Relaxed structures: Fm-3m TaN(100) on Pm-3n W(100)

5 cells of TaN(100) on 2 of W(100), with [031] along [011]; the film is strained by +2.7% and +2.7% in the plane and −0.8% along its normal. The learned potential PET-MAD placed the film on the substrate, for up to three pairs of terminations. DFT then relaxed up to 6 Å on each side of the interface, with the rest of the substrate held and the rest of the film rigid, and the same atoms of each slab alone.

The interface (30 N, 30 Ta and 40 W atoms), relaxed in r2SCAN+rVV10:
100
Lattice="5.037 5.037 0 -5.037 5.037 0 0 0 38.4" pbc="T T F"
W -0.005 2.516 6.927
W -0.005 7.553 6.927
W -5.035 5.037 7.891
W 0.002 5.037 7.891
W -2.515 3.786 8.131
W 2.522 3.786 8.131
W -2.516 6.285 8.13
W 2.521 6.285 8.13
W 0 2.517 9.307
W 0 7.554 9.307
W -2.518 2.519 10.578
W 2.519 2.519 10.578
W -3.785 5.037 10.556
W -1.247 5.035 10.557
W 1.252 5.037 10.556
W 3.79 5.035 10.557
W 0.001 2.517 11.843
W 0.001 7.554 11.843
W 0 0 13.083
W -2.518 3.778 13.083
W 2.519 3.778 13.083
W 0 5.037 13.083
W -2.518 6.296 13.083
W 2.519 6.296 13.083
W -0.012 2.512 14.369
W 0.018 7.572 14.407
W 2.529 2.58 15.491
W -3.791 5.038 15.54
W -1.237 5.022 15.524
W 1.272 5.06 15.578
W 2.521 7.544 15.623
W 3.78 5.062 15.719
W -0.024 2.497 16.943
W 0.014 7.646 17.027
W -2.503 6.329 17.674
W -2.424 3.779 18.017
W -0.081 5.113 17.98
W 2.441 3.74 18.064
W -4.901 4.986 18.3
W 2.471 6.237 18.307
Ta 0.002 2.498 19.604
N -1.436 4.015 20.083
Ta -2.203 6.038 20.263
N 1.786 3.224 20.415
N -4.463 5.46 20.396
N 2.544 6.281 20.448
Ta 1.36 8.265 20.364
Ta 3.729 4.202 20.454
Ta 0.649 5.202 20.49
N -0.463 7.197 20.631
Ta -1.303 4.205 22.325
Ta 1.346 3.308 22.524
Ta -4.52 5.143 22.478
Ta 2.629 6.26 22.526
N 1.732 8.265 22.535
N -0.461 2.12 22.6
N 3.441 4.26 22.625
N -2.444 6.292 22.585
N 0.537 5.431 22.676
Ta -0.422 7.463 22.697
N -1.568 4.171 24.547
N -4.426 5.441 24.632
N 1.768 3.152 24.663
N 2.575 6.235 24.729
Ta -0.353 2.384 24.787
Ta 3.782 4.179 24.784
Ta 0.524 4.985 24.765
Ta -2.315 6.179 24.774
N -0.342 7.079 24.774
Ta 1.432 8.384 24.759
N -0.609 2.204 26.928
Ta 1.429 3.204 26.852
Ta -1.593 4.212 26.852
N 3.421 4.218 26.928
Ta -4.615 5.219 26.852
N 0.399 5.226 26.928
N -2.623 6.233 26.928
Ta 2.436 6.226 26.852
Ta -0.586 7.234 26.852
N 1.406 8.248 26.928
N 1.693 3.134 28.996
N -1.329 4.142 28.996
N -4.351 5.149 28.996
N 2.701 6.157 28.996
N -0.322 7.164 28.996
Ta -0.334 2.119 29.145
Ta 3.696 4.134 29.145
Ta 0.674 5.142 29.145
Ta -2.349 6.149 29.145
Ta 1.681 8.164 29.145
Ta 1.461 3.146 31.08
Ta -1.562 4.153 31.08
Ta -4.584 5.16 31.08
Ta 2.468 6.168 31.08
Ta -0.554 7.175 31.08
N -0.536 2.138 31.396
N 3.494 4.153 31.396
N 0.472 5.161 31.396
N -2.55 6.168 31.396
N 1.479 8.183 31.396

The strained slab of Fm-3m TaN(100) alone (30 N and 30 Ta atoms), relaxed in r2SCAN+rVV10:
60
Lattice="5.037 5.037 0 -5.037 5.037 0 0 0 25.6" pbc="T T F"
N -0.548 7.192 7.148
N -1.505 4.061 7.225
N -4.444 5.196 7.154
N 2.482 6.166 7.347
N 1.528 3.182 7.407
Ta -2.444 6.064 7.534
Ta -0.497 2.055 7.561
Ta 3.654 4.182 7.565
Ta 0.45 5.215 7.576
Ta 1.429 8.204 7.557
Ta 1.333 3.192 9.545
Ta -1.431 4.349 9.47
Ta -4.652 5.227 9.499
Ta -0.541 7.093 9.472
N 3.436 3.992 9.628
Ta 2.711 6.086 9.583
N -2.669 6.262 9.608
N 1.553 8.209 9.582
N -0.605 2.276 9.65
N 0.664 5.267 9.67
N 1.745 3.116 11.713
N -1.624 4.091 11.651
N -4.452 5.386 11.674
N -0.392 7.052 11.668
Ta -0.366 2.34 11.83
Ta 3.739 4.133 11.818
Ta 0.475 4.968 11.813
Ta -2.333 6.144 11.819
N 2.536 6.177 11.764
Ta 1.327 8.329 11.789
Ta 1.393 3.218 13.875
Ta -1.629 4.225 13.875
Ta -4.652 5.233 13.875
Ta 2.4 6.24 13.875
Ta -0.622 7.247 13.875
N -0.645 2.217 13.951
N 3.385 4.232 13.951
N 0.363 5.239 13.951
N -2.66 6.247 13.951
N 1.37 8.262 13.951
N 1.657 3.148 16.018
N -1.365 4.155 16.018
N -4.388 5.163 16.018
N 2.664 6.17 16.018
N -0.358 7.178 16.018
Ta -0.37 2.133 16.168
Ta 3.66 4.148 16.168
Ta 0.637 5.155 16.168
Ta -2.385 6.163 16.168
Ta 1.645 8.178 16.168
Ta 1.424 3.159 18.102
Ta -1.598 4.167 18.102
Ta -4.62 5.174 18.102
Ta 2.432 6.181 18.102
Ta -0.59 7.189 18.102
N -0.572 2.152 18.419
N 3.458 4.167 18.419
N 0.436 5.174 18.419
N -2.587 6.182 18.419
N 1.443 8.197 18.419

The interface (30 N, 30 Ta and 40 W atoms), relaxed in r2SCAN+rVV10:
100
Lattice="5.037 5.037 0 -5.037 5.037 0 0 0 38.4" pbc="T T F"
W -2.518 2.518 7.232
W -2.518 7.556 7.232
W -3.766 5.031 7.356
W -1.25 5.04 7.353
W 1.271 5.031 7.356
W 3.787 5.04 7.353
W 0 2.517 8.216
W 0 7.554 8.216
W -2.516 3.767 9.684
W 2.521 3.767 9.684
W -5.035 5.037 9.69
W 0.002 5.037 9.69
W -2.519 6.304 9.684
W 2.518 6.304 9.684
W 0.001 2.518 10.857
W 0.001 7.555 10.857
W -2.519 2.519 12.16
W 2.519 2.519 12.16
W -3.778 5.037 12.16
W -1.259 5.037 12.16
W 1.259 5.037 12.16
W 3.778 5.037 12.16
W 0.005 2.537 13.406
W -0.003 7.54 13.414
W -0.002 0.001 14.582
W -2.497 6.294 14.645
W -2.516 3.772 14.718
W 2.497 3.771 14.654
W 0.002 5.041 14.696
W 2.519 6.3 14.706
W -0.064 2.528 15.935
W 0.062 7.553 15.962
W -3.719 4.979 16.94
W 3.701 5.129 16.948
W -2.499 7.556 17.145
W -1.236 4.858 17.212
W 1.228 5.18 17.207
W 2.497 7.571 18.089
W 0.348 1.826 18.409
W -0.343 8.313 18.428
Ta -3.398 4.652 20.037
Ta 3.372 5.57 20.046
Ta 2.5 2.508 20.131
Ta -0.473 3.764 20.138
N -2.503 2.621 20.232
Ta 0.54 6.41 20.184
N 1.575 4.487 20.337
N 0.418 1.569 20.408
N -1.526 5.637 20.365
N -0.516 8.641 20.392
N -3.536 4.418 22.291
N 3.601 5.638 22.331
Ta 0.655 1.499 22.434
N 2.509 2.754 22.388
N -0.508 3.605 22.372
N 0.257 6.679 22.368
Ta 2.383 7.394 22.372
Ta -0.539 8.742 22.442
Ta 1.449 4.769 22.46
Ta -1.773 5.674 22.475
N -2.498 2.595 24.514
Ta -3.649 4.683 24.546
Ta 0.593 6.439 24.55
N 0.527 1.782 24.551
Ta -0.337 3.775 24.568
N 1.773 4.525 24.562
N -1.567 5.534 24.574
Ta 3.76 5.521 24.589
Ta -2.399 7.542 24.593
N -0.419 8.445 24.559
Ta 0.335 1.559 26.668
N 2.327 2.573 26.744
N -0.695 3.58 26.744
N -3.717 4.588 26.744
Ta 1.343 4.581 26.668
Ta -1.679 5.588 26.668
N 3.335 5.595 26.744
N 0.313 6.603 26.744
Ta 2.35 7.603 26.668
Ta -0.672 8.61 26.668
N 0.599 1.489 28.812
N -2.423 2.496 28.812
N 1.607 4.511 28.812
N -1.415 5.519 28.812
N -0.408 8.541 28.812
Ta -0.42 3.496 28.961
Ta -3.442 4.504 28.961
Ta 3.61 5.511 28.961
Ta 0.587 6.519 28.961
Ta -2.435 7.526 28.961
Ta 0.367 1.5 30.896
Ta 1.374 4.522 30.896
Ta -1.648 5.53 30.896
Ta 2.382 7.544 30.896
Ta -0.64 8.552 30.896
N 2.4 2.508 31.212
N -0.622 3.515 31.212
N -3.644 4.523 31.212
N 3.408 5.53 31.212
N 0.385 6.537 31.212
